Relaxed crystal structures

CsBr (Cmcm), relaxed in PBE:
{"group": "Cmcm", "cell": {"a": 4.657, "b": 13.731, "c": 5.767}, "sites": [["Cs", "4c", 0, 0.1172, 0.25], ["Br", "4c", 0, 0.3824, 0.25]]}

CsI (Cmcm), relaxed in PBE:
{"group": "Cmcm", "cell": {"a": 4.936, "b": 14.541, "c": 6.158}, "sites": [["Cs", "4c", 0, 0.1159, 0.25], ["I", "4c", 0, 0.3826, 0.25]]}

RbI (Cmcm), relaxed in PBE:
{"group": "Cmcm", "cell": {"a": 4.753, "b": 14.111, "c": 5.825}, "sites": [["Rb", "4c", 0, 0.1179, 0.25], ["I", "4c", 0, 0.3804, 0.25]]}

TlCl (Fm-3m), relaxed in PBE:
{"group": "Fm-3m", "cell": {"a": 6.532}, "sites": [["Tl", "4a", 0, 0, 0], ["Cl", "4b", 0.5, 0.5, 0.5]]}
